Relaxed surfaces of Pd5CuSn2 (Pbam)

Miller indices refer to the conventional cell with roughly a = 5.5 Å, b = 11.0 Å, c = 4.0 Å. A slab's termination, or an adsorbate's site, needn't be the most stable one. Unless it was free, the lattice is the bulk crystal's, which may come from another functional.

A (041) slab with S added as an adsorbate (Cu16Pd80SSn32), relaxed in r2SCAN with the first 64 atoms held:
129
Lattice="11.186 0 0 0 19.6092 0 0 0 21.3843" pbc="T T F"
Sn 1.624 4.003 5.877
Sn 7.217 4.003 5.877
Sn 1.172 13.807 5.877
Sn 6.765 13.807 5.877
Pd 3.029 1.593 6.015
Pd 8.622 1.593 6.015
Pd 1.215 8.897 5.992
Pd 6.808 8.897 5.992
Sn 3.997 9.006 5.979
Sn 9.59 9.006 5.979
Pd 5.36 11.398 6.015
Pd 10.954 11.398 6.015
Pd 1.582 18.702 5.992
Pd 7.175 18.702 5.992
Sn 4.392 18.81 5.979
Sn 9.985 18.81 5.979
Pd 0.214 1.65 6.091
Pd 5.807 1.65 6.091
Cu 0.001 6.533 6.06
Pd 2.8 6.5 6.053
Cu 5.594 6.533 6.06
Pd 8.393 6.5 6.053
Pd 2.583 11.455 6.091
Pd 8.176 11.455 6.091
Cu 2.795 16.337 6.06
Pd 5.589 16.305 6.053
Cu 8.388 16.337 6.06
Pd 11.182 16.305 6.053
Pd 4.449 4.135 6.176
Pd 10.042 4.135 6.176
Pd 3.941 13.939 6.176
Pd 9.534 13.939 6.176
Sn 1.606 0.684 8.185
Sn 7.199 0.684 8.185
Pd 1.186 5.533 8.184
Pd 6.779 5.533 8.184
Pd 5.341 8.017 8.245
Pd 10.934 8.017 8.245
Sn 1.19 10.489 8.185
Sn 6.783 10.489 8.185
Pd 1.61 15.337 8.184
Pd 7.203 15.337 8.184
Pd 3.048 17.821 8.245
Pd 8.641 17.821 8.245
Cu 0.024 3.147 8.299
Cu 5.617 3.147 8.299
Pd 2.824 3.166 8.329
Pd 8.417 3.166 8.329
Sn 3.976 5.663 8.345
Sn 9.569 5.663 8.345
Cu 2.772 12.952 8.299
Pd 5.565 12.971 8.329
Cu 8.365 12.952 8.299
Pd 11.158 12.971 8.329
Sn 4.413 15.467 8.345
Sn 10.006 15.467 8.345
Pd 4.405 0.791 8.418
Pd 9.998 0.791 8.418
Pd 2.551 8.115 8.387
Pd 8.144 8.115 8.387
Pd 3.984 10.596 8.418
Pd 9.577 10.596 8.418
Pd 0.245 17.919 8.387
Pd 5.838 17.919 8.387
Pd 1.184 2.188 10.453
Pd 6.782 2.188 10.468
Pd 5.351 4.668 10.496
Pd 10.955 4.694 10.519
Sn 6.779 7.126 10.533
Pd 5.618 9.625 10.544
Pd 1.608 11.994 10.464
Pd 7.194 11.998 10.466
Pd 3.036 14.478 10.496
Pd 8.63 14.478 10.497
Sn 1.615 16.929 10.539
Sn 7.208 16.928 10.538
Pd 8.143 4.769 10.641
Sn 1.192 7.123 10.582
Pd 0.047 9.612 10.558
Cu 2.797 9.615 10.609
Cu 8.41 9.644 10.579
Pd 0.249 14.572 10.638
Pd 5.84 14.57 10.639
Pd 2.769 19.424 10.555
Cu 5.572 19.438 10.581
Pd 8.365 19.425 10.555
Cu 11.162 19.441 10.581
Sn 3.988 2.294 10.698
Sn 9.584 2.307 10.7
Pd 2.554 4.773 10.659
Pd 3.994 7.244 10.702
Pd 9.586 7.25 10.689
Sn 4.389 12.101 10.697
Sn 9.99 12.105 10.692
Pd 4.407 17.055 10.7
Pd 9.999 17.057 10.699
Pd 7.225 8.679 12.703
Pd 1.142 18.455 12.707
Pd 6.74 18.451 12.709
Pd 5.384 1.311 12.789
Pd 10.967 1.317 12.783
Pd 5.641 6.277 12.815
Cu 8.395 6.257 12.811
Pd 1.586 8.666 12.816
Pd 2.988 11.134 12.791
Pd 8.572 11.182 12.793
Pd 2.788 16.092 12.831
Cu 5.587 16.057 12.826
Pd 8.386 16.095 12.831
Cu 11.182 16.062 12.824
Pd 2.559 1.373 12.864
Pd 8.157 1.384 12.868
Sn 1.188 3.763 12.885
Sn 6.797 3.765 12.902
Pd 4.039 3.854 12.887
Pd 9.597 3.887 12.898
Cu 2.926 6.229 12.931
Pd 11.103 6.319 12.922
Pd 0.211 11.22 12.856
Pd 5.809 11.22 12.86
Sn 1.584 13.596 12.907
Sn 7.171 13.613 12.919
Pd 4.358 13.698 12.89
Pd 9.961 13.709 12.89
Sn 4.434 8.807 12.981
Sn 9.941 8.84 12.965
Sn 3.966 18.583 13.01
Sn 9.559 18.582 13.011
S 1.58 6.952 14.504

A (041) slab with S added as an adsorbate (Cu16Pd80SSn32), relaxed in r2SCAN with the first 64 atoms held:
129
Lattice="11.186 0 0 0 19.6092 0 0 0 21.3843" pbc="T T F"
Sn 1.624 4.003 5.877
Sn 7.217 4.003 5.877
Sn 1.172 13.807 5.877
Sn 6.765 13.807 5.877
Pd 3.029 1.593 6.015
Pd 8.622 1.593 6.015
Pd 1.215 8.897 5.992
Pd 6.808 8.897 5.992
Sn 3.997 9.006 5.979
Sn 9.59 9.006 5.979
Pd 5.36 11.398 6.015
Pd 10.954 11.398 6.015
Pd 1.582 18.702 5.992
Pd 7.175 18.702 5.992
Sn 4.392 18.81 5.979
Sn 9.985 18.81 5.979
Pd 0.214 1.65 6.091
Pd 5.807 1.65 6.091
Cu 0.001 6.533 6.06
Pd 2.8 6.5 6.053
Cu 5.594 6.533 6.06
Pd 8.393 6.5 6.053
Pd 2.583 11.455 6.091
Pd 8.176 11.455 6.091
Cu 2.795 16.337 6.06
Pd 5.589 16.305 6.053
Cu 8.388 16.337 6.06
Pd 11.182 16.305 6.053
Pd 4.449 4.135 6.176
Pd 10.042 4.135 6.176
Pd 3.941 13.939 6.176
Pd 9.534 13.939 6.176
Sn 1.606 0.684 8.185
Sn 7.199 0.684 8.185
Pd 1.186 5.533 8.184
Pd 6.779 5.533 8.184
Pd 5.341 8.017 8.245
Pd 10.934 8.017 8.245
Sn 1.19 10.489 8.185
Sn 6.783 10.489 8.185
Pd 1.61 15.337 8.184
Pd 7.203 15.337 8.184
Pd 3.048 17.821 8.245
Pd 8.641 17.821 8.245
Cu 0.024 3.147 8.299
Cu 5.617 3.147 8.299
Pd 2.824 3.166 8.329
Pd 8.417 3.166 8.329
Sn 3.976 5.663 8.345
Sn 9.569 5.663 8.345
Cu 2.772 12.952 8.299
Pd 5.565 12.971 8.329
Cu 8.365 12.952 8.299
Pd 11.158 12.971 8.329
Sn 4.413 15.467 8.345
Sn 10.006 15.467 8.345
Pd 4.405 0.791 8.418
Pd 9.998 0.791 8.418
Pd 2.551 8.115 8.387
Pd 8.144 8.115 8.387
Pd 3.984 10.596 8.418
Pd 9.577 10.596 8.418
Pd 0.245 17.919 8.387
Pd 5.838 17.919 8.387
Pd 1.612 11.976 10.442
Pd 1.189 2.191 10.465
Pd 6.791 2.201 10.466
Pd 5.353 4.672 10.497
Pd 10.945 4.672 10.496
Sn 1.181 7.121 10.539
Sn 6.772 7.124 10.539
Pd 0.02 9.609 10.549
Pd 7.199 11.994 10.467
Pd 3.023 14.491 10.532
Pd 8.639 14.474 10.486
Sn 7.212 16.93 10.525
Pd 8.365 19.432 10.546
Pd 2.547 4.765 10.636
Pd 8.141 4.769 10.638
Cu 2.82 9.621 10.579
Pd 5.615 9.621 10.555
Cu 8.407 9.634 10.58
Pd 5.838 14.57 10.632
Sn 1.617 16.896 10.562
Pd 2.759 19.415 10.551
Cu 11.168 19.434 10.591
Cu 5.578 19.459 10.579
Sn 3.992 2.302 10.69
Sn 9.589 2.301 10.693
Pd 3.985 7.246 10.697
Pd 9.573 7.248 10.701
Sn 4.401 12.107 10.7
Sn 9.993 12.099 10.707
Pd 0.261 14.546 10.699
Pd 10.008 17.045 10.702
Pd 4.411 17.071 10.692
Pd 1.647 8.639 12.708
Pd 7.24 8.644 12.708
Pd 1.171 18.47 12.714
Pd 6.755 18.476 12.7
Pd 10.987 1.339 12.791
Pd 5.409 1.386 12.799
Cu 2.798 6.253 12.823
Pd 5.59 6.29 12.833
Cu 8.392 6.251 12.827
Pd 11.184 6.284 12.832
Pd 3.014 11.108 12.782
Pd 8.596 11.114 12.789
Cu 5.633 16.056 12.799
Pd 8.341 16.087 12.81
Pd 2.576 1.414 12.858
Pd 8.173 1.411 12.869
Sn 1.207 3.796 12.91
Sn 6.81 3.817 12.922
Pd 4.017 3.898 12.891
Pd 9.615 3.886 12.891
Pd 0.234 11.169 12.86
Pd 5.827 11.191 12.869
Sn 7.182 13.572 12.898
Pd 4.367 13.697 12.885
Pd 9.927 13.682 12.892
Cu 11.01 16.145 12.92
Pd 2.98 16.239 12.904
Sn 4.416 8.782 13.012
Sn 10.012 8.777 13.013
Sn 1.609 13.514 12.963
Sn 9.548 18.617 12.976
Sn 4.034 18.685 12.979
S 1.302 15.572 14.444
